Relaxed structures from a DFT study of interstitial H in a stack of amorphous SiO2 between Mo(110) electrodes with 1.8 more O per nm²

They can include metastable forms and reference structures, such as a clean host or a free molecule. Learned potentials proposed many of the starting structures, and made any amorphous part.

A periodic cell (HMo80O88Si42, net moment 1 μB), relaxed in r2SCAN:
211
Lattice="10.3305 0 0 -0.961 10.8722 0 0.6395 -0.0669 28.3016" pbc="T T T"
Mo 0.246 2.493 0.024
Mo 8.004 3.086 0.046
Mo 5.297 3.781 0.039
Mo 2.777 4.286 0.021
Mo 5.079 6.42 0.014
Mo -0.27 7.752 0.012
Mo 8.189 0.428 0.064
Mo 2.962 1.71 0.1
Mo 2.424 7.191 0.053
Mo 7.331 8.519 0.104
Mo 2.082 9.824 0.08
Mo -0.44 10.734 0.059
Mo 7.703 5.803 0.153
Mo 9.369 1.379 2.212
Mo 6.736 2.082 2.204
Mo 4.144 2.73 2.229
Mo 1.451 3.433 2.216
Mo 9.146 4.097 2.24
Mo 6.509 4.787 2.209
Mo 3.865 5.467 2.178
Mo 1.203 6.144 2.23
Mo 8.915 6.811 2.209
Mo 6.219 7.518 2.181
Mo 3.625 8.169 2.209
Mo 0.974 8.882 2.187
Mo 8.678 9.53 2.176
Mo 6.011 10.257 2.187
Mo 3.426 10.861 2.157
Mo 1.688 0.732 2.268
Mo 8.187 0.374 4.428
Mo 5.551 1.04 4.435
Mo 2.896 1.708 4.442
Mo 7.954 3.079 4.443
Mo 2.66 4.435 4.441
Mo 7.699 5.801 4.44
Mo 5.048 6.475 4.433
Mo 2.421 7.161 4.429
Mo -0.223 7.842 4.437
Mo 7.461 8.527 4.418
Mo 4.827 9.191 4.415
Mo 2.18 9.879 4.441
Mo -0.474 10.573 4.44
Mo 0.243 2.428 4.472
Mo 5.302 3.755 4.458
Mo 0.018 5.134 4.474
Mo 4.368 0.023 6.615
Mo 6.272 7.515 6.615
Mo 0.999 8.87 6.633
Mo 1.677 0.731 6.694
Mo 9.381 1.393 6.724
Mo 6.734 2.063 6.703
Mo 4.083 2.747 6.696
Mo 1.451 3.422 6.683
Mo 9.128 4.119 6.707
Mo 6.497 4.76 6.654
Mo 3.833 5.475 6.669
Mo 1.213 6.133 6.715
Mo 8.888 6.851 6.67
Mo 3.624 8.159 6.673
Mo 8.676 9.558 6.692
Mo 6.034 10.2 6.653
Mo 5.137 6.459 8.746
Mo 5.577 0.994 8.762
Mo 2.956 1.625 8.781
Mo -0.034 5.083 8.817
Mo 7.69 5.913 8.784
Mo -0.254 7.882 8.846
Mo 4.832 9.26 8.761
Mo 2.175 9.894 8.757
Mo 8.237 0.444 8.855
Mo 0.167 2.537 8.936
Mo 7.833 3.079 8.906
Mo 5.223 3.908 8.943
Mo 2.483 7.264 8.934
Mo -0.414 10.393 8.905
Mo 2.59 4.341 8.959
Mo 7.353 8.572 8.953
O 1.845 2.708 10.039
O 9.338 6.281 10.313
O 9.814 0.694 10.384
O 4.1 6.942 10.525
O 6.443 3.202 10.591
Si 1.184 8.757 10.818
Si 4.254 5.333 10.917
O 7.074 8.451 10.88
O 2.679 4.991 11.349
Si 9.79 6.53 11.891
O 0.668 7.614 11.889
O 1.732 9.876 11.884
Si 9.775 0.608 12.03
Si 6.516 3.936 12.049
O 5.273 4.977 12.181
O 8.096 4.445 12.28
O 0.225 5.173 12.429
Si 7.606 8.585 12.386
O 8.368 10.018 12.521
O 0.894 0.852 12.636
O 8.877 1.829 12.577
Si 1.772 4.716 12.663
O 8.574 7.285 12.689
O 4.033 9.912 13.031
O 1.951 3.169 13.076
O 6.702 2.927 13.349
Si 8.347 3.155 13.327
Si 2.443 10.122 13.299
O 6.394 8.671 13.463
Si 1.755 1.688 13.691
O 3.088 0.772 13.841
O 2.386 5.588 13.862
Si 5.121 9.399 14.123
O 1.979 9.052 14.449
O 9.226 3.479 14.646
O 5.482 10.75 14.947
O 0.99 1.917 15.117
O 4.388 8.328 15.094
O 5.353 2.372 15.506
Si 2.387 5.336 15.456
Si 2.856 8.333 15.625
Si 0.101 3.147 15.728
O 3.759 4.552 15.818
O 1.074 4.453 15.898
Si 6.251 1.09 15.972
O 2.354 6.846 16.049
O 7.744 1.57 16.34
H 7.201 8.693 16.338
Si 4.918 3.626 16.441
O 6.283 4.449 16.843
O 2.777 9.256 16.948
O 9.81 2.704 17.18
O 5.564 0.623 17.366
O 5.239 6.788 17.369
Si 8.697 1.581 17.637
O 0.348 9.799 17.719
O 4.314 2.987 17.804
O 9.371 0.133 17.851
Si 6.403 5.702 17.865
O 7.952 6.166 18.089
Si 1.901 9.993 18.067
O 3.145 0.705 18.24
Si 4.55 1.479 18.316
Si 9.389 10.028 18.659
Si 4.469 6.641 18.828
O 2.903 6.197 18.911
O 8.717 8.571 18.866
O 7.829 1.806 19.014
O 0.19 6.603 19.093
Si 8.923 6.989 19.137
O 5.582 5.498 19.302
O 2.242 9.348 19.487
O 4.707 8.038 19.564
O 5.257 1.534 19.767
Si 1.589 6.277 19.9
Si 6.794 1.12 20.089
O 5.875 10.364 20.122
O 9.83 10.713 20.072
O 8.374 6.692 20.623
O 1.39 4.878 20.693
Si 5.206 9.019 20.73
O 1.961 7.364 21.046
Si 2.324 8.944 21.034
O 7.138 1.648 21.567
O 6.362 8.275 21.573
O 3.828 9.286 21.58
Si -0.198 10.526 21.661
Si 7.404 7.056 21.847
O 1.179 9.702 21.872
Si 1.262 4.346 22.209
O 8.801 9.786 22.223
O 6.577 5.752 22.261
O 10.267 3.408 22.351
O 0.995 1.02 22.491
O 2.517 3.365 22.613
Si 7.423 1.547 23.137
O 8.284 7.464 23.146
O 4.889 4.184 23.24
Si 10.361 2.06 23.269
O 1.239 5.581 23.267
O 8.978 1.238 23.417
Si 5.778 5.465 23.618
Si 8.438 9.004 23.594
O 7.225 2.997 23.788
Si 3.558 3.524 23.838
O 6.486 0.471 23.9
O 4.843 6.69 24.064
O 7.105 9.392 24.436
O 9.762 9.221 24.511
O 3.977 2.24 24.735
O 4.386 9.099 24.727
O 0.495 2.551 24.75
Si 1.759 5.65 24.822
O 2.945 4.555 24.919
O 6.779 5.21 24.891
Si 5.688 10.072 24.897
O 2.45 7.134 25.052
Si 4.041 7.568 25.15
Si 7.229 3.698 25.223
O 0.455 5.084 25.682
O 8.654 3.537 25.986
Si 10.373 3.464 26.061
Si 9.852 9.272 26.1
O 6.079 2.999 26.158
Si 4.477 2.358 26.311
O 5.724 10.465 26.478
O 4.6 7.4 26.703
O 9.237 7.9 26.75
O 9.087 10.561 26.742
O 1.006 9.367 26.815
O 2.432 5.564 27.222
Mo 5.471 9.082 28.145
Mo 6.163 0.851 28.232
Mo 0.73 5.124 28.279

A periodic cell (HMo80O88Si42), relaxed in r2SCAN:
211
Lattice="10.3305 0 0 -0.961 10.8722 0 0.6395 -0.0669 28.3016" pbc="T T T"
Mo 0.257 2.472 0.01
Mo 5.14 6.45 0.038
Mo 8.183 0.485 0.128
Mo 2.982 1.732 0.103
Mo 8.01 3.134 0.053
Mo 5.34 3.801 0.053
Mo 2.793 4.306 0.06
Mo 7.764 5.913 0.092
Mo 2.476 7.208 0.064
Mo -0.045 7.797 0.132
Mo 7.372 8.584 0.079
Mo -0.439 10.711 0.056
Mo 2.124 9.887 0.161
Mo 4.406 0.019 2.179
Mo 9.39 1.409 2.22
Mo 6.751 2.123 2.237
Mo 4.165 2.749 2.243
Mo 1.468 3.444 2.222
Mo 9.163 4.129 2.23
Mo 6.533 4.808 2.233
Mo 3.896 5.487 2.196
Mo 8.925 6.826 2.211
Mo 6.25 7.541 2.197
Mo 3.65 8.193 2.24
Mo 8.702 9.549 2.199
Mo 6.032 10.284 2.198
Mo 1.695 0.747 2.275
Mo 1.241 6.145 2.264
Mo 1.006 8.893 2.253
Mo 8.21 0.406 4.45
Mo 7.727 5.834 4.447
Mo 7.482 8.558 4.438
Mo 4.848 9.229 4.449
Mo 5.578 1.075 4.461
Mo 2.925 1.738 4.46
Mo 0.268 2.453 4.488
Mo 7.986 3.107 4.451
Mo 5.33 3.792 4.473
Mo 2.694 4.458 4.46
Mo 0.041 5.163 4.481
Mo 5.075 6.512 4.45
Mo 2.455 7.185 4.456
Mo -0.195 7.872 4.463
Mo 2.21 9.912 4.472
Mo -0.45 10.607 4.47
Mo 4.387 0.047 6.647
Mo 6.296 7.55 6.639
Mo 1.701 0.757 6.721
Mo 9.398 1.426 6.739
Mo 6.757 2.094 6.735
Mo 4.114 2.768 6.722
Mo 1.471 3.452 6.694
Mo 9.153 4.149 6.715
Mo 6.522 4.792 6.655
Mo 3.856 5.512 6.684
Mo 1.237 6.162 6.729
Mo 8.91 6.879 6.685
Mo 3.65 8.195 6.699
Mo 1.029 8.895 6.657
Mo 8.7 9.586 6.711
Mo 6.052 10.239 6.691
Mo 2.99 1.664 8.795
Mo -0.016 5.117 8.825
Mo 7.712 5.923 8.806
Mo 5.171 6.491 8.76
Mo 4.859 9.338 8.798
Mo 2.219 9.939 8.805
Mo 8.271 0.453 8.875
Mo 5.645 1.063 8.873
Mo 0.189 2.56 8.943
Mo 7.874 3.142 8.919
Mo 5.23 3.947 8.914
Mo -0.223 7.91 8.863
Mo -0.385 10.424 8.891
Mo 2.612 4.385 8.972
Mo 2.513 7.299 8.958
Mo 7.379 8.608 9.005
O 1.865 2.749 10.035
O 9.332 6.321 10.296
O 9.843 0.676 10.357
O 6.295 2.99 10.517
O 4.183 6.975 10.543
Si 4.263 5.356 10.912
O 7.079 8.477 10.908
Si 1.219 8.701 10.865
O 2.661 5.09 11.284
Si 9.76 6.517 11.895
O 0.609 7.63 11.944
O 1.799 9.841 11.868
Si 9.832 0.546 12.015
Si 6.459 3.767 11.977
O 8.057 4.235 12.088
O 5.267 4.869 12.127
O 0.2 5.142 12.334
Si 7.631 8.578 12.427
O 0.947 0.923 12.535
O 8.792 1.642 12.544
O 8.56 9.912 12.474
Si 1.763 4.751 12.612
O 8.509 7.202 12.688
O 2.047 3.209 12.931
O 4.096 9.92 12.996
Si 8.316 3.019 13.249
O 6.664 2.813 13.294
Si 2.519 10.164 13.286
O 6.457 8.782 13.512
Si 1.837 1.748 13.591
O 3.175 0.844 13.69
O 2.317 5.65 13.805
Si 5.171 9.533 14.165
O 9.278 3.436 14.451
O 2.043 9.195 14.508
O 6.468 0.073 14.865
O 1.092 1.983 14.996
O 4.432 8.481 15.154
O 5.152 2.488 15.387
Si 2.285 5.411 15.418
Si 0.086 3.119 15.635
Si 2.893 8.425 15.691
O 0.97 4.51 15.8
O 3.639 4.642 15.811
Si 6.188 1.305 15.891
O 2.308 6.933 15.972
O 7.524 2.044 16.319
Si 4.823 3.716 16.387
H 8.512 0.039 16.668
O 6.169 4.603 16.7
O 9.79 2.545 16.977
O 2.808 9.215 17.09
O 5.446 0.693 17.206
Si 8.656 1.325 17.434
O 5.146 6.903 17.386
O 4.293 3.06 17.776
Si 6.324 5.786 17.785
O 0.41 9.651 17.918
O 7.858 6.298 18.02
O 3.082 0.752 18.169
Si 4.497 1.525 18.235
Si 1.943 10.018 18.19
O 9.783 0.54 18.444
O 7.665 1.628 18.818
Si 4.393 6.628 18.828
O 2.818 6.205 18.876
O 8.647 8.67 18.946
Si 9.499 10.075 18.877
O 0.11 6.637 19.044
Si 8.848 7.07 19.09
O 5.517 5.468 19.213
O 5.175 1.492 19.705
O 4.635 7.928 19.71
O 2.408 9.586 19.675
Si 1.502 6.32 19.853
Si 6.724 1.062 19.975
O 5.761 10.306 20.118
O -0.2 10.444 20.331
O 8.328 6.649 20.569
O 1.324 4.931 20.686
Si 5.185 8.972 20.787
O 1.863 7.427 20.979
Si 2.374 8.96 21.153
O 7.089 1.6 21.487
O 6.419 8.3 21.592
Si 7.372 7.01 21.792
O 3.88 9.159 21.757
Si -0.043 10.416 21.908
Si 1.238 4.348 22.176
O 6.478 5.741 22.193
O 1.342 9.631 22.207
O 10.284 3.36 22.328
O 8.899 9.732 22.417
O 2.514 3.391 22.585
O 1.077 0.963 22.68
Si 7.409 1.502 23.041
O 8.238 7.335 23.131
O 8.969 1.225 23.345
Si 10.36 2.033 23.269
O 4.882 4.161 23.273
O 1.191 5.558 23.279
Si 5.764 5.458 23.591
Si 8.397 8.845 23.646
O 7.202 2.927 23.771
Si 3.534 3.51 23.825
O 6.516 0.413 23.864
O 4.843 6.669 24.107
O 7.073 9.279 24.487
O 9.68 8.894 24.648
O 3.95 2.223 24.735
O 0.436 2.57 24.762
O 6.811 5.193 24.828
Si 1.743 5.636 24.81
O 4.357 9.091 24.772
O 2.91 4.525 24.923
Si 5.681 10.04 24.886
O 2.443 7.109 25.077
Si 7.219 3.675 25.173
Si 4.03 7.555 25.167
O 0.464 5.1 25.741
O 8.624 3.557 25.997
Si 10.339 3.477 26.061
O 6.059 3.035 26.155
Si 9.77 8.936 26.21
Si 4.479 2.351 26.291
O 5.726 10.463 26.475
O 4.598 7.407 26.738
O 0.912 9.25 26.835
O 9.266 7.536 26.934
O 8.831 10.065 26.966
O 2.493 5.566 27.243
Mo 5.49 9.126 28.148
Mo 6.187 0.883 28.21
Mo 0.782 5.086 28.266

A periodic cell (HMo80O88Si42), relaxed in r2SCAN:
211
Lattice="10.3305 0 0 -0.961 10.8722 0 0.6395 -0.0669 28.3016" pbc="T T T"
Mo 0.246 2.49 0.02
Mo 8.002 3.083 0.05
Mo 5.289 3.775 0.035
Mo 2.772 4.287 0.006
Mo 5.075 6.415 0.009
Mo 2.414 7.186 0.039
Mo 8.198 0.416 0.052
Mo 2.955 1.708 0.1
Mo 7.335 8.515 0.1
Mo 2.083 9.814 0.072
Mo -0.44 10.727 0.065
Mo 7.694 5.791 0.151
Mo 9.368 1.374 2.21
Mo 6.737 2.073 2.196
Mo 4.142 2.729 2.225
Mo 1.449 3.43 2.214
Mo 9.144 4.094 2.237
Mo 6.505 4.782 2.207
Mo 3.859 5.463 2.17
Mo 1.201 6.142 2.217
Mo 8.913 6.811 2.204
Mo 6.216 7.51 2.18
Mo 3.623 8.164 2.2
Mo 0.973 8.877 2.176
Mo 8.675 9.528 2.173
Mo 6.011 10.247 2.184
Mo 3.424 10.858 2.153
Mo 1.687 0.729 2.262
Mo 8.188 0.37 4.424
Mo 5.551 1.037 4.429
Mo 2.895 1.707 4.439
Mo 7.953 3.076 4.44
Mo 2.658 4.435 4.434
Mo 7.699 5.798 4.438
Mo 5.049 6.472 4.428
Mo 2.42 7.159 4.422
Mo -0.225 7.84 4.43
Mo 7.461 8.525 4.413
Mo 4.826 9.189 4.407
Mo 2.179 9.876 4.434
Mo -0.473 10.57 4.435
Mo 0.244 2.425 4.466
Mo 5.301 3.752 4.45
Mo 0.018 5.132 4.468
Mo 4.371 0.024 6.606
Mo 6.271 7.513 6.606
Mo 0.997 8.868 6.627
Mo 6.037 10.2 6.648
Mo 1.68 0.731 6.69
Mo 9.386 1.393 6.722
Mo 6.734 2.063 6.693
Mo 4.085 2.746 6.688
Mo 1.452 3.424 6.68
Mo 9.129 4.117 6.701
Mo 6.497 4.759 6.654
Mo 3.835 5.474 6.663
Mo 1.212 6.135 6.706
Mo 8.888 6.848 6.66
Mo 3.625 8.157 6.666
Mo 8.673 9.557 6.688
Mo 5.568 0.994 8.744
Mo 5.14 6.462 8.743
Mo 2.176 9.887 8.746
Mo 2.958 1.625 8.781
Mo -0.033 5.083 8.815
Mo 7.688 5.921 8.775
Mo -0.255 7.88 8.833
Mo 4.834 9.25 8.752
Mo 8.239 0.46 8.851
Mo 0.176 2.546 8.934
Mo 7.836 3.066 8.9
Mo 2.592 4.347 8.933
Mo 2.486 7.261 8.932
Mo 7.36 8.57 8.926
Mo -0.408 10.391 8.919
Mo 5.226 3.905 8.953
O 1.855 2.725 10.045
O 9.347 6.276 10.328
O 9.815 0.688 10.417
O 4.106 6.943 10.528
O 6.466 3.218 10.614
Si 1.162 8.801 10.788
Si 4.262 5.333 10.913
O 7.104 8.527 10.884
O 2.707 5.024 11.434
Si 9.813 6.556 11.884
O 0.704 7.622 11.876
O 1.62 9.911 11.942
Si 9.786 0.631 12.048
Si 6.526 3.965 12.052
O 5.291 5.008 12.197
O 8.113 4.46 12.305
Si 7.649 8.621 12.372
O 0.231 5.205 12.483
O 8.852 1.818 12.625
O 8.422 10.041 12.595
O 0.891 0.967 12.662
Si 1.783 4.782 12.716
O 8.599 7.316 12.697
O 3.974 9.896 13.023
O 1.998 3.254 13.214
Si 8.347 3.171 13.335
Si 2.39 10.159 13.296
O 6.702 2.965 13.38
O 6.401 8.698 13.446
Si 1.761 1.749 13.736
O 3.077 0.793 13.9
O 2.337 5.69 13.945
Si 5.126 9.433 14.053
O 1.957 9.096 14.505
O 9.218 3.482 14.678
O 5.475 10.805 14.864
O 4.411 8.412 15.13
O 1.008 1.95 15.183
O 5.314 2.415 15.485
Si 2.341 5.377 15.517
Si 2.871 8.324 15.567
Si 0.085 3.169 15.756
Si 6.213 1.127 15.888
O 3.722 4.606 15.879
O 1.038 4.497 15.977
O 2.358 6.912 16.139
O 7.657 1.566 16.416
Si 4.897 3.664 16.43
O 6.269 4.457 16.837
O 2.877 9.396 16.965
H 3.668 10.052 16.95
O 5.382 0.525 17.205
O 9.776 2.695 17.198
O 5.253 6.797 17.402
Si 8.689 1.558 17.654
O 0.345 9.708 17.698
O 9.384 0.105 17.807
O 4.316 2.971 17.784
Si 6.407 5.691 17.878
O 7.96 6.119 18.106
Si 1.822 10.023 18.167
O 3.08 0.722 18.268
Si 4.512 1.468 18.279
Si 9.357 9.975 18.638
O 8.685 8.526 18.825
O 2.906 6.179 18.913
Si 4.474 6.614 18.858
O 7.85 1.743 19.046
O 0.2 6.596 19.096
Si 8.926 6.952 19.151
O 5.579 5.459 19.307
O 2.279 9.326 19.499
O 4.701 8.013 19.592
O 5.274 1.446 19.681
Si 1.592 6.245 19.913
O -0.475 10.648 20.03
Si 6.799 1.073 20.112
O 5.888 10.32 20.14
O 8.394 6.681 20.638
O 1.401 4.849 20.689
Si 5.222 8.978 20.77
O 1.971 7.344 21.043
Si 2.338 8.914 21.073
O 7.052 1.651 21.574
O 6.376 8.229 21.588
O 3.837 9.267 21.6
Si -0.209 10.499 21.649
Si 7.432 7.021 21.885
O 1.182 9.693 21.856
Si 1.274 4.319 22.221
O 8.799 9.74 22.184
O 10.269 3.392 22.325
O 6.609 5.714 22.271
O 0.977 1.008 22.438
O 2.523 3.329 22.605
Si 7.398 1.539 23.144
Si 10.345 2.043 23.246
O 4.89 4.16 23.208
O 8.314 7.45 23.166
O 8.962 1.209 23.331
O 1.265 5.563 23.254
Si 5.777 5.434 23.62
Si 8.448 9.002 23.6
O 7.239 2.987 23.791
Si 3.569 3.496 23.835
O 6.472 0.451 23.886
O 4.844 6.672 24.027
O 7.102 9.391 24.405
O 9.774 9.271 24.486
O 3.991 2.215 24.725
O 0.471 2.511 24.724
O 4.393 9.073 24.694
Si 1.77 5.627 24.832
O 2.962 4.537 24.903
O 6.768 5.187 24.894
Si 5.681 10.055 24.897
O 2.457 7.118 25.02
Si 4.049 7.544 25.137
Si 7.232 3.68 25.24
O 0.45 5.044 25.637
O 8.661 3.516 25.976
O 6.082 2.966 26.148
Si 10.381 3.431 26.061
Si 9.864 9.322 26.089
Si 4.471 2.346 26.32
O 5.717 10.455 26.463
O 4.607 7.37 26.675
O 9.227 7.952 26.711
O 9.111 10.628 26.699
O 1.02 9.389 26.795
O 2.411 5.561 27.193
Mo 6.165 0.846 28.24
Mo 5.474 9.078 28.153
Mo 0.721 5.13 28.283
Mo 0.341 7.683 28.292

A periodic cell (HMo80O88Si42), relaxed in r2SCAN:
211
Lattice="10.3305 0 0 -0.961 10.8722 0 0.6395 -0.0669 28.3016" pbc="T T T"
Mo 0.243 2.499 0.02
Mo 5.292 3.782 0.039
Mo 2.772 4.291 0.011
Mo 5.072 6.424 0.016
Mo 2.42 7.19 0.044
Mo -0.295 7.755 0.001
Mo 8.193 0.419 0.053
Mo 2.955 1.713 0.097
Mo 8.001 3.087 0.052
Mo 7.329 8.521 0.112
Mo 2.081 9.816 0.08
Mo -0.446 10.732 0.063
Mo 7.697 5.796 0.159
Mo 9.364 1.376 2.213
Mo 6.733 2.075 2.199
Mo 4.137 2.729 2.228
Mo 1.445 3.43 2.217
Mo 9.139 4.095 2.244
Mo 6.501 4.784 2.212
Mo 3.856 5.464 2.177
Mo 1.197 6.143 2.225
Mo 8.907 6.812 2.215
Mo 6.211 7.513 2.187
Mo 3.618 8.166 2.209
Mo 0.969 8.879 2.183
Mo 8.671 9.53 2.178
Mo 6.006 10.252 2.19
Mo 3.42 10.86 2.157
Mo 1.683 0.731 2.263
Mo 8.182 0.369 4.43
Mo 5.545 1.035 4.435
Mo 2.889 1.705 4.443
Mo 7.948 3.075 4.444
Mo 2.652 4.433 4.44
Mo 7.692 5.799 4.445
Mo 5.043 6.47 4.435
Mo 2.415 7.158 4.431
Mo -0.23 7.839 4.438
Mo 7.455 8.525 4.422
Mo 4.821 9.187 4.416
Mo 2.173 9.875 4.439
Mo -0.479 10.569 4.441
Mo 0.238 2.423 4.471
Mo 5.296 3.75 4.457
Mo 0.012 5.13 4.476
Mo 4.363 0.018 6.612
Mo 6.266 7.511 6.62
Mo 0.992 8.866 6.634
Mo 1.671 0.726 6.694
Mo 9.378 1.387 6.728
Mo 6.728 2.058 6.7
Mo 4.078 2.741 6.694
Mo 1.445 3.419 6.686
Mo 9.12 4.114 6.704
Mo 6.489 4.757 6.66
Mo 3.83 5.469 6.673
Mo 1.205 6.13 6.714
Mo 8.881 6.846 6.67
Mo 3.62 8.152 6.672
Mo 8.668 9.552 6.699
Mo 6.03 10.195 6.657
Mo 2.171 9.888 8.749
Mo 5.566 0.993 8.754
Mo 2.952 1.619 8.783
Mo -0.044 5.077 8.819
Mo 7.678 5.909 8.784
Mo 5.129 6.455 8.757
Mo -0.265 7.876 8.848
Mo 4.828 9.247 8.76
Mo 8.23 0.442 8.861
Mo 0.162 2.539 8.934
Mo 7.83 3.064 8.902
Mo 2.579 4.336 8.945
Mo 2.48 7.254 8.937
Mo -0.418 10.38 8.927
Mo 5.222 3.892 8.955
Mo 7.341 8.561 8.958
O 1.837 2.699 10.045
O 9.338 6.275 10.333
O 9.793 0.649 10.43
O 4.087 6.91 10.549
O 6.454 3.184 10.619
Si 1.19 8.744 10.795
Si 4.259 5.3 10.916
O 7.04 8.452 10.922
O 2.689 4.952 11.382
Si 9.803 6.538 11.893
O 0.68 7.619 11.912
O 1.76 9.854 11.894
Si 9.755 0.577 12.059
Si 6.515 3.927 12.059
O 5.268 4.959 12.212
O 8.092 4.446 12.314
Si 7.598 8.56 12.406
O 0.222 5.173 12.457
O 8.905 1.828 12.628
O 8.299 10.019 12.609
O 0.88 0.788 12.688
Si 1.76 4.694 12.663
O 8.588 7.282 12.718
O 1.919 3.149 13.123
O 4.034 9.84 13.13
Si 8.351 3.157 13.341
Si 2.435 10.103 13.303
O 6.707 2.92 13.379
O 6.403 8.582 13.553
Si 1.739 1.655 13.71
O 3.083 0.741 13.879
O 2.37 5.569 13.883
Si 5.149 9.348 14.178
O 1.975 9.013 14.457
O 9.221 3.482 14.679
O 5.506 10.681 15.028
O 0.988 1.892 15.154
O 4.412 8.272 15.24
O 5.336 2.336 15.507
Si 2.36 5.309 15.46
Si 2.795 8.321 15.649
Si 0.095 3.127 15.738
O 3.759 4.566 15.847
O 1.073 4.432 15.943
Si 6.255 1.068 15.988
O 2.361 6.82 16.086
O 7.73 1.592 16.355
Si 4.915 3.607 16.409
H 5.062 7.429 16.402
O 6.278 4.506 16.735
O 2.748 9.249 16.966
O 9.806 2.705 17.204
O 5.267 6.886 17.247
O 5.57 0.612 17.389
Si 8.682 1.601 17.655
O 0.329 9.85 17.712
O 4.397 3.013 17.822
Si 6.477 5.707 17.767
O 9.324 0.14 17.885
O 7.979 6.218 18.006
Si 1.879 10.037 18.069
O 3.145 0.747 18.213
Si 4.566 1.489 18.329
Si 9.38 10.061 18.675
Si 4.436 6.729 18.794
O 2.911 6.245 18.871
O 8.723 8.588 18.858
O 7.803 1.862 19.017
O 5.571 5.596 19.129
O 0.203 6.616 19.071
Si 8.944 7.014 19.123
O 4.758 8.134 19.434
O 2.236 9.39 19.481
O 5.243 1.534 19.789
Si 1.59 6.285 19.897
Si 6.795 1.162 20.112
O 5.908 10.405 20.115
O -0.485 10.728 20.078
O 8.349 6.652 20.565
O 1.43 4.882 20.663
Si 5.235 9.057 20.692
O 1.985 7.383 21.011
Si 2.327 8.969 21.027
O 6.372 8.251 21.48
O 3.851 9.277 21.527
O 7.13 1.694 21.576
Si -0.194 10.538 21.679
Si 7.409 7.042 21.821
O 1.189 9.709 21.871
Si 1.295 4.343 22.199
O 6.561 5.753 22.22
O 8.807 9.781 22.204
O 10.297 3.408 22.31
O 1.012 1.027 22.495
O 2.548 3.363 22.587
O 8.299 7.466 23.094
Si 7.429 1.565 23.152
O 4.904 4.182 23.217
O 1.274 5.592 23.226
Si 10.37 2.077 23.265
O 8.989 1.244 23.375
Si 5.779 5.47 23.603
Si 8.444 9.002 23.588
O 7.246 3.013 23.794
Si 3.577 3.521 23.835
O 6.496 0.468 23.877
O 4.843 6.701 24.02
O 7.092 9.377 24.39
O 9.764 9.224 24.494
O 3.991 2.241 24.728
O 0.494 2.571 24.733
O 4.388 9.099 24.689
Si 1.767 5.658 24.808
O 2.957 4.566 24.891
O 6.803 5.238 24.852
Si 5.686 10.07 24.891
O 2.455 7.143 25.014
Si 4.047 7.569 25.134
Si 7.238 3.728 25.231
O 0.448 5.091 25.618
O 8.663 3.56 25.976
O 6.071 3.042 26.137
Si 10.382 3.484 26.065
Si 9.851 9.305 26.096
Si 4.481 2.374 26.323
O 5.73 10.462 26.459
O 4.604 7.388 26.671
O 9.214 7.94 26.731
O 9.106 10.619 26.695
O 1.008 9.375 26.801
O 2.412 5.568 27.203
Mo 6.157 0.849 28.243
Mo 5.468 9.083 28.152
Mo 0.725 5.138 28.296
